Relaxed structures from a DFT study of an O vacancy in a stack of orthorhombic Hf0.5Zr0.5O2 between TiN(111) electrodes

They can include metastable forms and reference structures, such as a clean host or a free molecule. Learned potentials proposed many of the starting structures, and made any amorphous part.

A periodic cell (Hf36N60O143Ti80Zr36, net moment 2.2 μB), relaxed in HSE06:
355
Lattice="15.1531 0 0 0 10.5307 0 -2.4378 1.1262 24.9902" pbc="T T T"
Ti 5.692 0.148 0.034
Ti 11.754 0.109 0.006
Ti 8.791 0.205 0.037
Ti 1.104 2.778 0.019
Ti 4.115 2.843 0.038
Ti 10.167 2.766 0.043
Ti 2.649 5.413 0.045
Ti 5.691 5.446 0.031
Ti 1.121 8.057 0.021
Ti 4.147 8.119 0.018
Ti 10.268 8.08 0.018
Ti 2.657 0.167 0.056
N 1.119 1.01 1.143
N 10.281 1.038 1.128
N 4.194 1.072 1.129
N 7.187 1.102 1.067
N 13.264 1.051 1.101
N 5.651 3.713 1.088
N 8.711 3.706 1.093
N 11.732 3.669 1.1
N 14.767 3.651 1.118
N 1.122 6.281 1.137
N 4.178 6.338 1.128
N 10.244 6.309 1.052
N 13.241 6.299 1.091
N 7.192 6.357 1.082
N 11.771 8.919 1.108
N 14.784 8.918 1.144
N 5.665 8.971 1.112
N 8.71 8.954 1.088
N 2.618 3.671 1.162
N 2.632 8.935 1.161
Ti 7.175 4.545 2.238
Ti 13.277 4.544 2.244
Ti 8.723 7.168 2.246
Ti 2.637 1.909 2.317
Ti 8.732 1.917 2.268
Ti 11.72 1.942 2.285
Ti 14.766 1.927 2.312
Ti 5.683 2.023 2.288
Ti 4.187 4.578 2.313
Ti 10.245 4.605 2.253
Ti 2.642 7.16 2.315
Ti 11.724 7.203 2.289
Ti 14.758 7.178 2.307
Ti 5.703 7.284 2.28
Ti 4.194 9.841 2.307
Ti 7.159 9.83 2.257
Ti 13.288 9.802 2.264
Ti 10.234 9.859 2.312
Ti 1.149 4.532 2.376
Ti 1.105 9.785 2.355
N 5.676 0.2 3.517
N 8.722 0.193 3.509
N 11.75 0.173 3.54
N 7.197 2.813 3.508
N 10.231 2.805 3.526
N 13.254 2.801 3.537
N 11.746 5.431 3.518
N 5.675 5.46 3.512
N 8.726 5.454 3.488
N 7.212 8.078 3.513
N 10.238 8.06 3.511
N 13.255 8.06 3.547
N 2.639 0.171 3.553
N 14.773 0.175 3.564
N 1.127 2.797 3.57
N 4.157 2.815 3.558
N 2.644 5.442 3.562
N 14.769 5.425 3.553
N 1.132 8.063 3.567
N 4.161 8.07 3.551
Ti 7.215 1.013 4.699
Ti 8.698 3.718 4.698
Ti 7.196 6.276 4.71
Ti 8.705 8.953 4.703
Ti 4.141 1.03 4.792
Ti 13.201 0.999 4.792
Ti 1.143 1.081 4.824
Ti 10.225 1.089 4.808
Ti -0.394 3.681 4.79
Ti 2.659 3.722 4.763
Ti 5.676 3.671 4.796
Ti 11.742 3.655 4.776
Ti 4.121 6.295 4.789
Ti 13.203 6.266 4.782
Ti 1.15 6.352 4.829
Ti 10.245 6.369 4.77
Ti -0.396 8.949 4.799
Ti 5.701 8.949 4.793
Ti 11.742 8.923 4.788
Ti 2.681 8.996 4.781
N 7.21 4.567 5.842
N 5.728 1.937 5.929
N 8.701 1.942 5.916
N 10.224 4.54 5.932
N 5.687 7.192 5.928
N 8.704 7.17 5.926
N 4.179 9.812 5.94
N 10.22 9.796 5.936
N 7.196 9.887 5.892
N -0.409 1.929 5.98
N 2.668 1.893 5.998
N 11.763 1.943 5.954
N 4.183 4.55 5.987
N 1.136 4.572 5.969
N 13.213 4.584 5.982
N -0.416 7.189 5.97
N 2.661 7.161 5.986
N 11.756 7.21 5.954
N 1.123 9.832 5.968
N 13.205 9.851 5.987
Ti 7.262 2.903 7.004
Ti 5.789 5.421 6.978
Ti 8.664 5.357 7.036
Ti 7.243 8.141 6.974
Ti 5.645 10.745 6.994
Ti 8.682 10.685 7.034
Ti 10.258 2.737 7.104
Ti 1.144 2.831 7.143
Ti 4.214 2.793 7.132
Ti 13.28 2.861 7.08
Ti -0.413 5.43 7.092
Ti 11.672 5.494 7.074
Ti 10.253 7.999 7.103
Ti 1.119 8.085 7.128
Ti 4.205 8.107 7.088
Ti 13.277 8.127 7.067
Ti -0.435 10.698 7.1
Ti 11.668 10.77 7.093
Ti 2.671 5.307 7.199
Ti 2.692 10.554 7.189
O 7.199 6.353 8.149
O 5.836 9.011 8.115
O 5.857 3.691 8.179
O 1.254 1.112 8.325
O 1.194 6.404 8.344
O -0.503 3.555 8.38
O 8.74 3.625 8.414
O 9.982 6.259 8.416
O -0.524 8.824 8.368
O 4.238 0.926 8.457
O 9.872 1.019 8.47
O 8.757 8.805 8.466
Zr 2.677 2.292 9.53
Zr 10.485 4.49 9.525
Zr 10.498 9.777 9.53
Zr 0.735 4.744 9.561
Zr 2.603 7.58 9.552
Zr 0.711 10.013 9.555
Zr 8.077 1.852 9.745
Zr 4.811 9.663 9.74
Zr 13.065 1.693 9.816
Zr 4.921 4.432 9.818
Zr 13.045 6.984 9.828
Zr 8.076 7.13 9.79
O 6.671 0.622 10.631
O 6.628 3.19 10.719
O 11.699 3.177 10.699
O 6.651 5.866 10.703
O 11.67 8.44 10.702
O 6.607 8.46 10.698
O 11.684 0.545 10.842
O 11.678 5.809 10.83
O 1.751 0.744 10.995
O 1.377 3.299 10.957
O -0.847 5.55 11.005
O 9.155 5.762 11.029
O 1.734 6.01 11.03
O 1.301 8.58 11.002
O -0.843 10.802 11.037
O 9.165 11.02 11.05
O 4.011 2.929 11.129
O 9.162 3.097 11.127
O 3.944 8.166 11.197
O 9.129 8.343 11.216
O 14.021 2.792 11.392
O 13.978 8.042 11.417
O 4.369 10.709 11.542
O 4.394 5.447 11.64
Hf 7.735 9.747 11.949
Hf 5.514 1.8 12.002
Hf 12.891 4.389 12.028
Hf 7.736 4.477 11.965
Hf 5.493 7.104 12.013
Hf 12.88 9.662 12.046
Hf 10.546 1.833 12.062
Hf 10.548 7.088 12.083
Hf 2.702 9.706 12.131
Hf 0.463 1.806 12.19
Hf 2.704 4.475 12.157
Hf 0.445 7.084 12.213
O 6.852 0.648 13.256
O 11.524 3.233 13.294
O 6.47 3.274 13.262
O 6.82 5.921 13.275
O 11.86 5.852 13.325
O 11.515 8.498 13.302
O 6.465 8.561 13.258
O 11.861 11.119 13.331
O 1.441 3.16 13.454
O 1.754 5.795 13.505
O 1.449 8.409 13.486
O 1.749 11.046 13.481
O 8.851 3.983 13.741
O 9.485 1.346 13.788
O -1.245 3.944 13.838
O 9.471 6.598 13.791
O -1.245 9.208 13.844
O 8.836 9.256 13.769
O -0.638 1.264 13.89
O 4.481 1.378 13.88
O 3.78 3.964 13.909
O -0.647 6.523 13.902
O 3.824 9.133 13.881
Zr 7.817 2.242 14.576
Zr 12.886 2.194 14.63
Zr 10.486 4.831 14.611
Zr 5.435 4.867 14.561
Zr 7.795 7.507 14.573
Zr 12.88 7.467 14.637
Zr 5.433 10.127 14.563
Zr 10.473 10.103 14.61
Zr 2.819 2.173 14.721
Zr 2.844 7.402 14.72
Zr 0.386 10.058 14.744
Zr 0.37 4.799 14.755
O 6.469 8.763 15.848
O 6.836 0.854 15.86
O 11.853 0.858 15.904
O 6.476 3.495 15.858
O 11.516 3.485 15.877
O 6.861 6.101 15.877
O 11.853 6.123 15.896
O 11.507 8.754 15.879
O 1.745 0.87 15.997
O 1.418 3.49 16.019
O 1.732 6.134 16.013
O 1.401 8.768 16.042
O 8.87 2.827 16.331
O 4.387 5.454 16.308
O 8.855 8.087 16.338
O 4.41 10.702 16.336
O -1.238 2.813 16.39
O 3.817 2.82 16.43
O 9.485 5.43 16.379
O -1.25 8.072 16.399
O 3.806 8.082 16.415
O 9.469 10.708 16.376
O -0.651 5.446 16.468
O -0.652 10.714 16.46
Hf 5.481 1.893 17.117
Hf 7.816 4.52 17.145
Hf 5.475 7.154 17.082
Hf 10.492 7.167 17.143
Hf 7.807 9.791 17.143
Hf 10.494 1.899 17.154
Hf 2.782 4.545 17.219
Hf 12.844 4.521 17.178
Hf 2.782 9.804 17.221
Hf 12.842 9.789 17.178
Hf 0.399 1.894 17.257
Hf 0.398 7.168 17.268
O 6.496 3.221 18.419
O 11.503 3.257 18.446
O 6.79 5.865 18.444
O 6.481 8.489 18.418
O 11.5 8.518 18.444
O 1.709 5.809 18.526
O 11.824 5.889 18.456
O 1.71 11.079 18.512
O 6.786 11.131 18.456
O 11.818 11.15 18.465
O 1.435 3.184 18.583
O 1.442 8.447 18.594
O 4.394 1.333 18.789
O 4.389 6.594 18.754
O 9.436 1.375 18.888
O -1.264 3.972 18.91
O 3.827 3.952 18.909
O 8.832 3.986 18.932
O 9.436 6.625 18.873
O -1.264 9.238 18.907
O 3.825 9.219 18.918
O 8.828 9.258 18.899
O -0.659 1.34 18.99
O -0.658 6.608 19.002
Zr 12.854 2.248 19.734
Zr 5.428 4.871 19.683
Zr 10.457 4.896 19.715
Zr 7.814 7.482 19.715
Zr 12.848 7.518 19.734
Zr 5.41 10.148 19.703
Zr 10.444 10.155 19.726
Zr 2.855 2.175 19.782
Zr 7.818 2.232 19.762
Zr 0.357 4.819 19.798
Zr 2.876 7.426 19.78
Zr 0.358 10.085 19.789
O 1.67 0.96 21.035
O 6.426 3.561 21.005
O 11.405 3.558 21.061
O 4.178 5.784 21.116
O 1.679 6.226 21.053
O 6.745 6.158 21.105
O 11.856 6.189 21.07
O 6.417 8.8 21.056
O 11.424 8.831 21.06
O 4.167 11.041 21.15
O 6.718 11.439 21.115
O 11.876 11.46 21.083
O 1.399 3.6 21.228
O 1.382 8.862 21.23
O 8.899 8.204 21.344
O -1.277 2.976 21.412
O 3.859 3.094 21.413
O 9.389 5.624 21.394
O -1.277 8.239 21.415
O 3.852 8.342 21.421
O 9.404 10.91 21.383
O 8.837 2.929 21.476
O -0.736 5.524 21.477
O -0.729 10.789 21.474
Hf 7.878 9.81 22.14
Hf 0.254 1.931 22.2
Hf 5.311 2.007 22.247
Hf 7.869 4.618 22.187
Hf 2.822 4.739 22.233
Hf 0.246 7.193 22.203
Hf 5.327 7.233 22.237
Hf 2.795 9.967 22.218
Hf 10.489 2.027 22.295
Hf 12.776 4.648 22.292
Hf 10.463 7.279 22.294
Hf 12.786 9.908 22.287
O 12.172 3.045 23.619
O 4.62 5.699 23.625
O 11.089 5.677 23.614
O 12.177 8.309 23.622
O 11.043 10.949 23.622
O 6.374 3.057 23.672
O 1.66 5.76 23.677
O 1.658 11.047 23.66
O 4.772 11.08 23.676
O 7.771 10.997 23.797
O 0.253 3.075 23.865
O 0.264 8.334 23.873
Ti 10.761 3.912 24.932
Ti 4.743 4.044 24.939
Ti 9.315 6.507 24.941
Ti 6.25 6.605 24.931
Ti 12.369 1.254 24.977
Ti 12.381 6.526 24.975
Ti 10.867 9.175 24.984
Ti 4.715 9.31 24.951

A periodic cell (Hf36N60O143Ti80Zr36, net moment 1.5 μB), relaxed in HSE06:
355
Lattice="15.1531 0 0 0 10.5307 0 -2.4378 1.1262 24.9902" pbc="T T T"
Ti 5.634 0.109 0.049
Ti 8.747 0.142 0.04
Ti 1.081 2.743 0.031
Ti 10.119 2.721 0.038
Ti 4.099 2.798 0.038
Ti 2.619 5.371 0.05
Ti 5.634 5.409 0.033
Ti 1.089 8.02 0.023
Ti 10.221 8.042 0.016
Ti 4.108 8.076 0.043
Ti 2.629 0.121 0.065
N 10.199 6.263 1.039
N 4.149 1.023 1.146
N 10.236 0.994 1.12
N 13.231 1.004 1.102
N 7.157 1.054 1.075
N 11.704 3.62 1.09
N 14.741 3.611 1.123
N 5.614 3.681 1.104
N 8.679 3.662 1.087
N 1.09 6.237 1.146
N 4.133 6.293 1.141
N 7.154 6.313 1.088
N 13.208 6.254 1.088
N 5.626 8.933 1.127
N 8.669 8.902 1.09
N 11.733 8.871 1.097
N 14.755 8.876 1.145
N 1.09 0.967 1.153
N 2.591 3.628 1.175
N 2.601 8.893 1.179
Ti 7.156 4.493 2.237
Ti 10.212 4.565 2.241
Ti 2.619 1.861 2.321
Ti 8.695 1.887 2.289
Ti 11.685 1.886 2.281
Ti 14.718 1.884 2.3
Ti 5.634 1.969 2.284
Ti 4.147 4.541 2.34
Ti 13.251 4.501 2.254
Ti 2.614 7.115 2.322
Ti 8.708 7.142 2.256
Ti 11.678 7.144 2.296
Ti 14.708 7.14 2.299
Ti 5.65 7.231 2.277
Ti 4.158 9.793 2.343
Ti 7.136 9.77 2.269
Ti 10.18 9.824 2.302
Ti 13.25 9.755 2.26
Ti 1.099 4.478 2.407
Ti 1.077 9.736 2.373
N 13.221 2.749 3.54
N 7.16 2.771 3.516
N 10.191 2.762 3.521
N 5.633 5.412 3.521
N 8.691 5.409 3.495
N 11.707 5.386 3.514
N 7.17 8.031 3.523
N 10.199 8.018 3.507
N 13.221 8.009 3.549
N 5.632 10.682 3.533
N 8.689 10.671 3.517
N 11.711 10.656 3.535
N 1.092 2.741 3.583
N 4.115 2.771 3.576
N 2.607 5.398 3.579
N 14.736 5.371 3.56
N 1.093 8.008 3.582
N 4.119 8.028 3.572
N 14.741 10.648 3.571
N 2.601 10.652 3.578
Ti 7.167 0.948 4.671
Ti 11.688 3.608 4.745
Ti 8.678 3.678 4.724
Ti 7.125 6.224 4.69
Ti 8.686 8.899 4.746
Ti 13.186 0.928 4.78
Ti 1.102 1.049 4.821
Ti 4.085 0.998 4.809
Ti 10.197 1.036 4.811
Ti -0.423 3.627 4.819
Ti 5.654 3.617 4.794
Ti 2.618 3.682 4.806
Ti 13.204 6.192 4.774
Ti 1.097 6.296 4.804
Ti 4.07 6.254 4.821
Ti 10.198 6.304 4.786
Ti -0.432 8.893 4.815
Ti 2.631 8.935 4.834
Ti 5.69 8.882 4.804
Ti 11.695 8.864 4.759
N 5.681 1.891 5.936
N 8.686 1.893 5.923
N 11.713 1.888 5.943
N 7.177 4.533 5.851
N 10.202 4.491 5.935
N 8.69 7.134 5.935
N 5.635 7.157 5.946
N 11.703 7.155 5.941
N 10.199 9.76 5.938
N 7.155 9.856 5.907
N -0.443 1.842 5.992
N 2.621 1.834 6.02
N 1.086 4.494 6.02
N 4.151 4.51 6.013
N 13.168 4.526 5.98
N -0.449 7.108 5.979
N 2.608 7.11 5.991
N 1.074 9.748 6
N 4.139 9.773 5.97
N 13.177 9.789 5.981
Ti 7.231 2.84 6.986
Ti 13.222 2.787 7.017
Ti 8.637 5.346 7.021
Ti 5.752 5.395 6.981
Ti 13.212 8.049 7.016
Ti 7.21 8.086 6.958
Ti 8.643 10.642 7.045
Ti 5.576 10.714 7.003
Ti -0.447 5.352 7.12
Ti 11.637 5.429 7.067
Ti -0.444 10.613 7.112
Ti 11.644 10.688 7.079
Ti 1.114 2.706 7.182
Ti 4.159 2.756 7.159
Ti 10.26 2.754 7.171
Ti 2.6 5.32 7.211
Ti 1.101 7.926 7.162
Ti 10.269 8.036 7.205
Ti 4.146 8.064 7.161
Ti 2.592 10.468 7.27
O 5.845 9.008 8.121
O 5.83 3.624 8.156
O 7.155 6.309 8.181
O -0.625 3.425 8.445
O 8.701 3.611 8.434
O 9.938 6.249 8.425
O -0.606 8.654 8.435
O 4.268 0.904 8.463
O 1.093 1.022 8.459
O 9.899 1.006 8.462
O 1.054 6.264 8.504
O 8.705 8.818 8.462
Zr 2.745 2.119 9.525
Zr 10.469 4.54 9.579
Zr 2.796 7.235 9.645
Zr 10.465 9.805 9.584
Zr 8.147 1.854 9.704
Zr 8.132 7.135 9.738
Zr 0.476 9.914 9.708
Zr 13.129 1.999 9.752
Zr 0.524 4.597 9.772
Zr 13.076 7.263 9.754
Zr 5.023 9.609 9.822
Zr 5.161 4.427 9.865
O 6.684 0.579 10.623
O 6.72 3.148 10.712
O 6.661 5.811 10.704
O 6.686 8.427 10.667
O 11.73 0.707 10.781
O 11.811 3.331 10.767
O 4.041 5.887 10.817
O 11.694 5.968 10.79
O 11.779 8.601 10.776
O 1.649 3.272 10.875
O 1.567 8.523 10.861
O -0.843 0.612 11.005
O 1.708 0.636 11.006
O -0.903 5.873 10.979
O 9.193 0.549 11.081
O 4.133 3.101 11.138
O 9.248 3.176 11.082
O 9.166 5.831 11.075
O 1.613 5.883 11.103
O 9.228 8.431 11.123
O -0.844 3.23 11.198
O 4.06 8.34 11.215
O -0.902 8.474 11.201
O 4.279 10.882 11.391
Hf 7.771 9.744 11.945
Hf 5.563 1.816 12.006
Hf 7.763 4.5 12.006
Hf 12.924 4.579 12.047
Hf 5.462 6.944 12.038
Hf 12.919 9.855 12.042
Hf 0.555 1.944 12.142
Hf 10.591 1.923 12.052
Hf 0.457 7.178 12.145
Hf 10.581 7.18 12.084
Hf 2.755 9.756 12.174
Hf 3.029 4.696 12.294
O 6.88 0.66 13.236
O 6.453 8.59 13.22
O 11.904 0.694 13.32
O 6.555 3.264 13.282
O 11.583 3.334 13.289
O 6.991 6.042 13.272
O 11.916 5.962 13.319
O 11.576 8.608 13.292
O 1.486 3.307 13.42
O 1.44 8.543 13.419
O 1.806 0.648 13.477
O 1.85 5.952 13.539
O 8.907 4.026 13.747
O 8.873 9.286 13.73
O -0.612 1.37 13.789
O 4.509 1.395 13.841
O 9.532 1.394 13.772
O -1.2 4.029 13.813
O -0.623 6.607 13.799
O 9.554 6.674 13.811
O -1.206 9.295 13.809
O 3.832 9.199 13.887
O 3.785 3.963 14.045
Zr 5.496 4.941 14.465
Zr 7.863 2.263 14.602
Zr 12.922 2.28 14.63
Zr 10.518 4.909 14.614
Zr 12.912 7.549 14.634
Zr 7.809 7.553 14.559
Zr 5.483 10.159 14.565
Zr 10.507 10.166 14.597
Zr 2.838 2.227 14.718
Zr 0.442 4.871 14.719
Zr 2.819 7.487 14.727
Zr 0.416 10.16 14.72
O 6.86 0.868 15.846
O 6.498 8.789 15.839
O 11.875 0.92 15.886
O 6.505 3.499 15.853
O 11.556 3.55 15.876
O 6.889 6.127 15.865
O 11.882 6.194 15.887
O 11.546 8.819 15.869
O 1.752 0.926 16.001
O 1.44 3.555 16.008
O 1.74 6.201 16.019
O 1.449 8.825 15.984
O 4.392 5.525 16.248
O 8.905 2.862 16.336
O 8.889 8.131 16.334
O 4.433 10.742 16.321
O -1.205 2.86 16.377
O -0.64 5.502 16.412
O 9.51 5.464 16.379
O -1.205 8.132 16.37
O 3.839 8.129 16.409
O -0.643 10.776 16.411
O 9.488 10.751 16.35
O 3.819 2.833 16.469
Hf 5.506 1.93 17.109
Hf 7.826 4.545 17.133
Hf 5.495 7.169 17.075
Hf 10.509 7.206 17.141
Hf 7.839 9.816 17.144
Hf 10.525 1.939 17.156
Hf 2.84 4.592 17.203
Hf 12.882 4.572 17.177
Hf 2.817 9.845 17.216
Hf 12.872 9.836 17.176
Hf 0.422 1.946 17.268
Hf 0.408 7.201 17.277
O 6.517 3.248 18.423
O 11.533 3.287 18.442
O 6.805 5.887 18.436
O 6.505 8.514 18.412
O 11.531 8.549 18.434
O 6.812 11.159 18.445
O 1.726 5.83 18.519
O 11.847 5.918 18.451
O 1.73 11.104 18.511
O 11.841 11.179 18.455
O 1.455 3.206 18.592
O 1.468 8.475 18.572
O 4.397 6.602 18.733
O 4.42 1.351 18.785
O 9.46 1.399 18.879
O -1.227 3.988 18.894
O 3.848 3.976 18.908
O 8.852 4.009 18.927
O 9.459 6.651 18.866
O 3.847 9.236 18.911
O -1.226 9.253 18.886
O 8.854 9.281 18.893
O -0.646 1.354 18.976
O -0.647 6.621 18.984
Zr 12.872 2.271 19.736
Zr 5.453 4.883 19.686
Zr 10.477 4.917 19.709
Zr 7.834 7.498 19.71
Zr 12.861 7.538 19.734
Zr 5.437 10.169 19.69
Zr 10.466 10.179 19.727
Zr 2.879 2.189 19.778
Zr 7.841 2.252 19.763
Zr 0.392 4.83 19.801
Zr 2.897 7.441 19.775
Zr 0.385 10.104 19.793
O 1.69 0.971 21.037
O 6.443 3.575 21.015
O 1.701 6.237 21.05
O 11.443 8.844 21.049
O 11.422 3.572 21.052
O 4.199 5.797 21.11
O 6.764 6.173 21.094
O 11.875 6.203 21.067
O 6.43 8.809 21.053
O 4.176 11.043 21.133
O 6.728 11.449 21.106
O 11.89 11.472 21.076
O 1.412 3.609 21.239
O 1.397 8.872 21.229
O 8.923 8.213 21.334
O -1.262 2.986 21.412
O 3.878 3.102 21.413
O 9.407 5.638 21.382
O -1.26 8.251 21.41
O 3.865 8.348 21.422
O 9.412 10.924 21.375
O 8.857 2.945 21.474
O -0.725 5.535 21.47
O -0.72 10.802 21.466
Hf 7.894 9.809 22.133
Hf 0.269 1.934 22.199
Hf 5.31 1.989 22.246
Hf 7.889 4.64 22.178
Hf 2.849 4.75 22.249
Hf 0.261 7.194 22.201
Hf 5.342 7.237 22.239
Hf 2.822 9.973 22.233
Hf 10.505 2.036 22.3
Hf 12.783 4.657 22.297
Hf 10.48 7.286 22.305
Hf 12.793 9.915 22.291
O 12.148 3.027 23.611
O 4.575 5.668 23.625
O 11.093 5.654 23.596
O 12.157 8.286 23.608
O 11.044 10.928 23.605
O 6.328 3.018 23.694
O 1.631 5.743 23.672
O 1.632 11.014 23.663
O 4.707 11.047 23.664
O 7.722 10.97 23.795
O 0.229 3.041 23.882
O 0.237 8.304 23.885
Ti 10.748 3.872 24.944
Ti 9.28 6.473 24.944
Ti 6.199 6.567 24.926
Ti 9.294 1.205 24.987
Ti 12.34 1.208 24.985
Ti 4.698 3.994 24.951
Ti 12.354 6.48 24.98
Ti 10.842 9.128 24.982
Ti 4.667 9.26 24.964
